Relaxed structures: Fm-3m Pt(111) on P63/mmc V2GaC(0001)

13 cells of Pt(111) on 12 of V2GaC(0001), with [3-41] along [1-100]; the film is strained by +0.5% and +0.5% in the plane and −0.6% along its normal. The learned potential PET-MAD placed the film on the substrate, for up to three pairs of terminations. DFT then relaxed up to 6 Å on each side of the interface, with the rest of the substrate held and the rest of the film rigid, and the same atoms of each slab alone.

The interface (C24Ga24Pt78V48), relaxed in r2SCAN+rVV10:
174
Lattice="0 10.0876 0 -8.7361 -5.0438 0 0 0 38.4" pbc="T T F"
Ga -5.823 -3.357 7.099
Ga -7.279 -0.835 7.099
Ga -4.367 -0.835 7.099
Ga -1.455 -0.835 7.099
Ga -5.823 1.686 7.099
Ga -2.911 1.686 7.099
Ga 0.001 1.686 7.099
Ga -7.279 4.208 7.099
Ga -4.367 4.208 7.099
Ga -1.455 4.208 7.099
Ga -2.911 6.73 7.099
Ga 0.001 6.73 7.099
V -7.28 -4.201 9.184
V -5.824 -1.679 9.184
V -2.912 -1.679 9.184
V -7.28 0.843 9.184
V -4.368 0.843 9.184
V -1.456 0.843 9.184
V -5.824 3.365 9.184
V -2.912 3.365 9.184
V 0 3.365 9.184
V -4.368 5.887 9.184
V -1.456 5.887 9.184
V 0 8.409 9.184
C -7.282 -2.519 10.285
C -4.37 -2.519 10.285
C -5.826 0.003 10.285
C -2.914 0.003 10.285
C -0.002 0.003 10.285
C -7.282 2.525 10.285
C -4.37 2.525 10.285
C -1.458 2.525 10.285
C -5.826 5.047 10.285
C -2.914 5.047 10.285
C -0.002 5.047 10.285
C -1.458 7.569 10.285
V -5.825 -3.36 11.387
V -7.281 -0.838 11.387
V -4.369 -0.838 11.387
V -1.457 -0.838 11.387
V -5.825 1.684 11.387
V -2.913 1.684 11.387
V -0.001 1.684 11.387
V -7.281 4.206 11.387
V -4.369 4.206 11.387
V -1.457 4.206 11.387
V -2.913 6.728 11.387
V -0.001 6.728 11.387
Ga -7.279 -4.195 13.471
Ga -8.734 -1.678 13.476
Ga -5.822 -1.668 13.475
Ga -2.911 -1.676 13.478
Ga -7.286 0.842 13.472
Ga -4.359 0.84 13.469
Ga -1.449 0.835 13.473
Ga -5.826 3.363 13.46
Ga -2.905 3.361 13.468
Ga -4.37 5.9 13.467
Ga -1.465 5.886 13.473
Ga -0.009 8.403 13.469
V -4.372 4.214 15.544
V -8.723 -3.358 15.569
V -5.831 -3.333 15.57
V -7.288 -0.828 15.574
V -4.369 -0.817 15.576
V -5.819 1.684 15.554
V -2.882 1.678 15.566
V -7.28 4.193 15.551
V -1.453 4.197 15.569
V -2.929 6.724 15.573
V -0.021 6.707 15.571
V -1.438 9.239 15.577
C -7.264 2.52 16.636
C -4.365 2.543 16.621
C -5.829 5.039 16.626
C -7.268 -2.515 16.689
C -4.383 -2.501 16.692
C -2.893 0.014 16.693
C -5.812 0.051 16.68
C -1.456 2.51 16.687
C -8.702 5.011 16.671
C -2.957 5.036 16.659
C -0.02 5.053 16.697
C -1.467 7.551 16.701
V -2.919 -1.672 17.729
V -5.859 -1.608 17.782
V -7.29 0.849 17.776
V -1.38 0.834 17.777
V -4.319 0.915 17.768
V -8.703 3.291 17.769
V -5.808 3.366 17.762
V -2.921 3.378 17.759
V -0.001 3.359 17.788
V -1.517 5.833 17.781
V -7.271 5.872 17.763
V -4.444 5.903 17.768
Pt -8.34 -3.261 19.867
Pt -5.493 -2.648 19.946
Pt -7.518 -0.645 19.866
Pt -6.882 2.22 19.909
Pt -4.263 2.926 19.9
Pt -1.48 3.765 19.872
Pt -6.198 4.875 19.898
Pt -3.374 5.633 19.947
Pt -0.7 6.517 19.943
Pt -4.952 0.082 19.957
Pt -2.367 1.026 19.962
Pt -0.251 9.283 19.969
Pt -2.842 8.343 20.071
Pt -7.134 -2.145 22.219
Pt -6.475 0.599 22.24
Pt -1.109 2.176 22.22
Pt -3.083 4.079 22.242
Pt -0.374 4.879 22.222
Pt -7.788 5.288 22.247
Pt -4.463 -1.388 22.286
Pt -1.78 -0.512 22.288
Pt -3.833 1.376 22.272
Pt -8.441 2.606 22.269
Pt -5.779 3.33 22.266
Pt -5.072 5.993 22.269
Pt -2.359 6.799 22.285
Pt -6.681 -3.671 24.508
Pt -8.714 -1.738 24.487
Pt -6.047 -0.967 24.505
Pt -3.361 -0.19 24.52
Pt -0.644 0.606 24.505
Pt -8.054 0.989 24.504
Pt -5.381 1.751 24.531
Pt -2.671 2.515 24.508
Pt -7.36 3.72 24.531
Pt -4.665 4.456 24.532
Pt -1.981 5.23 24.508
Pt -3.993 7.17 24.522
Pt -1.313 7.978 24.518
Pt -8.292 -3.303 26.745
Pt -5.604 -2.527 26.745
Pt -7.62 -0.587 26.745
Pt -4.932 0.189 26.745
Pt -2.244 0.965 26.745
Pt -6.948 2.129 26.745
Pt -4.26 2.905 26.745
Pt -1.572 3.681 26.745
Pt -6.276 4.845 26.745
Pt -3.588 5.621 26.745
Pt -0.9 6.396 26.745
Pt -2.916 8.336 26.745
Pt -0.228 9.112 26.745
Pt -7.175 -2.14 28.98
Pt -4.487 -1.364 28.98
Pt -1.799 -0.588 28.98
Pt -6.503 0.576 28.98
Pt -3.815 1.352 28.98
Pt -1.127 2.128 28.98
Pt -8.519 2.516 28.98
Pt -5.831 3.292 28.98
Pt -3.143 4.068 28.98
Pt -0.455 4.844 28.98
Pt -7.847 5.232 28.98
Pt -5.159 6.008 28.98
Pt -2.471 6.784 28.98
Pt -6.731 -3.692 31.254
Pt -6.059 -0.976 31.254
Pt -3.371 -0.2 31.254
Pt -0.683 0.576 31.254
Pt -8.075 0.964 31.254
Pt -5.387 1.74 31.254
Pt -2.699 2.515 31.254
Pt -0.011 3.291 31.254
Pt -7.404 3.679 31.254
Pt -4.715 4.455 31.254
Pt -2.027 5.231 31.254
Pt -4.043 7.171 31.254
Pt -1.355 7.947 31.254

The strained slab of Fm-3m Pt(111) alone (Pt78), relaxed in r2SCAN+rVV10:
78
Lattice="0 10.0876 0 -8.7361 -5.0438 0 0 0 25.6" pbc="T T F"
Pt -8.247 -3.278 7.175
Pt -5.559 -2.502 7.175
Pt -7.575 -0.562 7.175
Pt -4.887 0.213 7.175
Pt -2.199 0.989 7.175
Pt -6.903 2.154 7.175
Pt -4.215 2.929 7.175
Pt -1.527 3.705 7.175
Pt -6.231 4.869 7.175
Pt -3.543 5.645 7.175
Pt -0.855 6.421 7.175
Pt -2.871 8.361 7.175
Pt -0.183 9.137 7.175
Pt -7.125 -2.117 9.449
Pt -4.437 -1.341 9.449
Pt -1.749 -0.565 9.449
Pt -6.453 0.598 9.449
Pt -3.765 1.375 9.449
Pt -1.077 2.15 9.449
Pt -8.469 2.538 9.449
Pt -5.781 3.314 9.449
Pt -3.093 4.09 9.449
Pt -0.405 4.866 9.449
Pt -7.797 5.254 9.449
Pt -5.109 6.03 9.449
Pt -2.421 6.806 9.449
Pt -6.677 -3.67 11.684
Pt -8.693 -1.73 11.684
Pt -6.005 -0.954 11.684
Pt -3.317 -0.178 11.684
Pt -0.629 0.598 11.684
Pt -8.021 0.986 11.684
Pt -5.333 1.762 11.684
Pt -2.645 2.538 11.684
Pt -7.349 3.702 11.684
Pt -4.661 4.478 11.684
Pt -1.973 5.254 11.684
Pt -3.989 7.194 11.684
Pt -1.301 7.97 11.684
Pt -8.243 -3.281 13.916
Pt -5.555 -2.505 13.916
Pt -7.571 -0.565 13.916
Pt -4.883 0.21 13.916
Pt -2.195 0.986 13.916
Pt -6.899 2.15 13.916
Pt -4.211 2.926 13.916
Pt -1.523 3.702 13.916
Pt -6.227 4.866 13.916
Pt -3.539 5.642 13.916
Pt -0.851 6.418 13.916
Pt -2.867 8.358 13.916
Pt -0.179 9.134 13.916
Pt -7.125 -2.118 16.151
Pt -4.437 -1.342 16.151
Pt -1.749 -0.567 16.151
Pt -6.453 0.597 16.151
Pt -3.765 1.373 16.151
Pt -1.077 2.149 16.151
Pt -8.469 2.537 16.151
Pt -5.781 3.313 16.151
Pt -3.093 4.089 16.151
Pt -0.405 4.865 16.151
Pt -7.797 5.253 16.151
Pt -5.109 6.029 16.151
Pt -2.421 6.805 16.151
Pt -6.682 -3.671 18.425
Pt -8.698 -1.731 18.425
Pt -6.01 -0.955 18.425
Pt -3.322 -0.179 18.425
Pt -0.634 0.597 18.425
Pt -8.026 0.985 18.425
Pt -5.338 1.761 18.425
Pt -2.65 2.537 18.425
Pt -7.354 3.701 18.425
Pt -4.666 4.477 18.425
Pt -1.978 5.253 18.425
Pt -3.994 7.193 18.425
Pt -1.306 7.969 18.425
